Relaxed structures from a DFT study of SiCl2 adsorbed on Ir(111)

They can include metastable forms and reference structures, such as a clean host or a free molecule. Learned potentials proposed many of the starting structures, and made any amorphous part.

A slab (Cl2Ir96Si), relaxed in rev-vdW-DF2 with the first 64 atoms held:
99
Lattice="10.9144 0 0 -5.4572 9.4522 0 0 0 27.5" pbc="T T F"
Ir 1.364 0.788 6
Ir 4.093 0.788 6
Ir 6.822 0.788 6
Ir 9.55 0.788 6
Ir 0 3.151 6
Ir 2.729 3.151 6
Ir 5.457 3.151 6
Ir 8.186 3.151 6
Ir -1.364 5.514 6
Ir 1.364 5.514 6
Ir 4.093 5.514 6
Ir 6.822 5.514 6
Ir -2.729 7.877 6
Ir 0 7.877 6
Ir 2.729 7.877 6
Ir 5.457 7.877 6
Ir 0 0 8.228
Ir 2.729 0 8.228
Ir 5.457 0 8.228
Ir 8.186 0 8.228
Ir -1.364 2.363 8.228
Ir 1.364 2.363 8.228
Ir 4.093 2.363 8.228
Ir 6.822 2.363 8.228
Ir -2.729 4.726 8.228
Ir 0 4.726 8.228
Ir 2.729 4.726 8.228
Ir 5.457 4.726 8.228
Ir -4.093 7.089 8.228
Ir -1.364 7.089 8.228
Ir 1.364 7.089 8.228
Ir 4.093 7.089 8.228
Ir 0 1.575 10.456
Ir 2.729 1.575 10.456
Ir 5.457 1.575 10.456
Ir 8.186 1.575 10.456
Ir -1.364 3.938 10.456
Ir 1.364 3.938 10.456
Ir 4.093 3.938 10.456
Ir 6.822 3.938 10.456
Ir -2.729 6.301 10.456
Ir 0 6.301 10.456
Ir 2.729 6.301 10.456
Ir 5.457 6.301 10.456
Ir -4.093 8.665 10.456
Ir -1.364 8.665 10.456
Ir 1.364 8.665 10.456
Ir 4.093 8.665 10.456
Ir 1.364 0.788 12.684
Ir 4.093 0.788 12.684
Ir 6.822 0.788 12.684
Ir 9.55 0.788 12.684
Ir 0 3.151 12.684
Ir 2.729 3.151 12.684
Ir 5.457 3.151 12.684
Ir 8.186 3.151 12.684
Ir -1.364 5.514 12.684
Ir 1.364 5.514 12.684
Ir 4.093 5.514 12.684
Ir 6.822 5.514 12.684
Ir -2.729 7.877 12.684
Ir 0 7.877 12.684
Ir 2.729 7.877 12.684
Ir 5.457 7.877 12.684
Ir -1.358 2.364 14.9
Ir 1.369 2.374 14.9
Ir 4.096 2.364 14.903
Ir 6.827 2.358 14.893
Ir -2.72 4.726 14.896
Ir 0.014 4.733 14.903
Ir 2.73 4.732 14.898
Ir 5.46 4.726 14.896
Ir -4.09 7.084 14.908
Ir -1.356 7.091 14.894
Ir 1.368 7.08 14.926
Ir 4.089 7.087 14.893
Ir -2.722 9.447 14.9
Ir 0.014 9.437 14.922
Ir 2.723 9.435 14.924
Ir 5.457 9.445 14.897
Ir 0.015 1.567 17.08
Ir 2.738 1.569 17.08
Ir 5.464 1.587 17.075
Ir 8.208 1.586 17.076
Ir -1.363 3.923 17.081
Ir 1.378 3.904 17.086
Ir 4.117 3.922 17.084
Ir 6.836 3.93 17.077
Ir -2.723 6.29 17.081
Ir 5.477 6.293 17.084
Ir -4.084 8.662 17.081
Ir -1.381 8.663 17.075
Ir 4.131 8.661 17.073
Ir -0.055 6.276 17.164
Ir 2.812 6.266 17.167
Ir 1.374 8.706 17.151
Si 1.379 6.415 18.984
Cl 1.381 8.488 19.69
Cl 1.375 5.338 20.733

A slab (Cl2Ir96Si), relaxed in rev-vdW-DF2 with the first 64 atoms held:
99
Lattice="10.9144 0 0 -5.4572 9.4522 0 0 0 27.5" pbc="T T F"
Ir 1.364 0.788 6
Ir 4.093 0.788 6
Ir 6.822 0.788 6
Ir 9.55 0.788 6
Ir 0 3.151 6
Ir 2.729 3.151 6
Ir 5.457 3.151 6
Ir 8.186 3.151 6
Ir -1.364 5.514 6
Ir 1.364 5.514 6
Ir 4.093 5.514 6
Ir 6.822 5.514 6
Ir -2.729 7.877 6
Ir 0 7.877 6
Ir 2.729 7.877 6
Ir 5.457 7.877 6
Ir 0 0 8.228
Ir 2.729 0 8.228
Ir 5.457 0 8.228
Ir 8.186 0 8.228
Ir -1.364 2.363 8.228
Ir 1.364 2.363 8.228
Ir 4.093 2.363 8.228
Ir 6.822 2.363 8.228
Ir -2.729 4.726 8.228
Ir 0 4.726 8.228
Ir 2.729 4.726 8.228
Ir 5.457 4.726 8.228
Ir -4.093 7.089 8.228
Ir -1.364 7.089 8.228
Ir 1.364 7.089 8.228
Ir 4.093 7.089 8.228
Ir 0 1.575 10.456
Ir 2.729 1.575 10.456
Ir 5.457 1.575 10.456
Ir 8.186 1.575 10.456
Ir -1.364 3.938 10.456
Ir 1.364 3.938 10.456
Ir 4.093 3.938 10.456
Ir 6.822 3.938 10.456
Ir -2.729 6.301 10.456
Ir 0 6.301 10.456
Ir 2.729 6.301 10.456
Ir 5.457 6.301 10.456
Ir -4.093 8.665 10.456
Ir -1.364 8.665 10.456
Ir 1.364 8.665 10.456
Ir 4.093 8.665 10.456
Ir 1.364 0.788 12.684
Ir 4.093 0.788 12.684
Ir 6.822 0.788 12.684
Ir 9.55 0.788 12.684
Ir 0 3.151 12.684
Ir 2.729 3.151 12.684
Ir 5.457 3.151 12.684
Ir 8.186 3.151 12.684
Ir -1.364 5.514 12.684
Ir 1.364 5.514 12.684
Ir 4.093 5.514 12.684
Ir 6.822 5.514 12.684
Ir -2.729 7.877 12.684
Ir 0 7.877 12.684
Ir 2.729 7.877 12.684
Ir 5.457 7.877 12.684
Ir 5.467 0.002 14.926
Ir 6.823 2.348 14.902
Ir 1.372 2.36 14.9
Ir 4.095 2.355 14.893
Ir 9.543 2.353 14.9
Ir -2.726 4.72 14.9
Ir 0.006 4.731 14.897
Ir 2.734 4.727 14.908
Ir 5.461 4.719 14.896
Ir -4.086 7.088 14.893
Ir -1.352 7.103 14.924
Ir 1.364 7.094 14.893
Ir 4.095 7.087 14.895
Ir -2.709 9.448 14.921
Ir 2.724 9.448 14.898
Ir 5.458 9.449 14.903
Ir 0.011 1.571 17.08
Ir 2.722 1.591 17.075
Ir 8.222 1.582 17.086
Ir -1.349 3.93 17.08
Ir 1.372 3.932 17.081
Ir 4.106 3.939 17.08
Ir 6.836 3.945 17.081
Ir -2.726 6.278 17.076
Ir 0.022 6.271 17.073
Ir 2.746 6.288 17.083
Ir 5.472 6.293 17.076
Ir -4.099 8.653 17.075
Ir 4.12 8.652 17.083
Ir 5.453 1.636 17.162
Ir -1.395 8.636 17.15
Ir 1.436 8.611 17.166
Si 6.048 0.325 18.984
Cl -1.202 8.738 19.69
Cl 6.984 0.861 20.733

A slab (Cl2Ir96Si), relaxed in rev-vdW-DF2 with the first 64 atoms held:
99
Lattice="10.9144 0 0 -5.4572 9.4522 0 0 0 27.5" pbc="T T F"
Ir 1.364 0.788 6
Ir 4.093 0.788 6
Ir 6.822 0.788 6
Ir 9.55 0.788 6
Ir 0 3.151 6
Ir 2.729 3.151 6
Ir 5.457 3.151 6
Ir 8.186 3.151 6
Ir -1.364 5.514 6
Ir 1.364 5.514 6
Ir 4.093 5.514 6
Ir 6.822 5.514 6
Ir -2.729 7.877 6
Ir 0 7.877 6
Ir 2.729 7.877 6
Ir 5.457 7.877 6
Ir 0 0 8.228
Ir 2.729 0 8.228
Ir 5.457 0 8.228
Ir 8.186 0 8.228
Ir -1.364 2.363 8.228
Ir 1.364 2.363 8.228
Ir 4.093 2.363 8.228
Ir 6.822 2.363 8.228
Ir -2.729 4.726 8.228
Ir 0 4.726 8.228
Ir 2.729 4.726 8.228
Ir 5.457 4.726 8.228
Ir -4.093 7.089 8.228
Ir -1.364 7.089 8.228
Ir 1.364 7.089 8.228
Ir 4.093 7.089 8.228
Ir 0 1.575 10.456
Ir 2.729 1.575 10.456
Ir 5.457 1.575 10.456
Ir 8.186 1.575 10.456
Ir -1.364 3.938 10.456
Ir 1.364 3.938 10.456
Ir 4.093 3.938 10.456
Ir 6.822 3.938 10.456
Ir -2.729 6.301 10.456
Ir 0 6.301 10.456
Ir 2.729 6.301 10.456
Ir 5.457 6.301 10.456
Ir -4.093 8.665 10.456
Ir -1.364 8.665 10.456
Ir 1.364 8.665 10.456
Ir 4.093 8.665 10.456
Ir 1.364 0.788 12.684
Ir 4.093 0.788 12.684
Ir 6.822 0.788 12.684
Ir 9.55 0.788 12.684
Ir 0 3.151 12.684
Ir 2.729 3.151 12.684
Ir 5.457 3.151 12.684
Ir 8.186 3.151 12.684
Ir -1.364 5.514 12.684
Ir 1.364 5.514 12.684
Ir 4.093 5.514 12.684
Ir 6.822 5.514 12.684
Ir -2.729 7.877 12.684
Ir 0 7.877 12.684
Ir 2.729 7.877 12.684
Ir 5.457 7.877 12.684
Ir 2.735 -0.001 14.901
Ir 1.372 2.365 14.898
Ir 4.1 2.363 14.906
Ir 6.827 2.356 14.895
Ir 9.552 2.356 14.901
Ir -2.721 4.725 14.895
Ir 0.013 4.734 14.905
Ir 2.733 4.724 14.884
Ir 5.46 4.726 14.894
Ir -1.35 7.088 14.903
Ir 1.378 7.093 14.917
Ir 4.087 7.088 14.923
Ir 6.821 7.087 14.904
Ir 2.73 9.435 14.925
Ir 5.449 9.442 14.92
Ir -0.001 9.45 14.885
Ir 0.023 1.586 17.076
Ir 2.741 1.572 17.081
Ir 5.473 1.574 17.078
Ir 8.196 1.602 17.08
Ir -1.348 3.932 17.081
Ir 1.382 3.927 17.076
Ir 4.109 3.928 17.079
Ir 6.838 3.932 17.076
Ir -2.711 6.294 17.081
Ir -0.016 6.28 17.096
Ir 5.498 6.274 17.081
Ir -4.057 8.659 17.078
Ir -1.357 8.665 17.075
Ir 4.148 8.68 17.145
Ir 2.767 6.244 17.163
Ir 1.339 8.7 17.166
Si 2.16 7.532 18.994
Cl 3.952 8.569 19.707
Cl 1.212 6.979 20.73
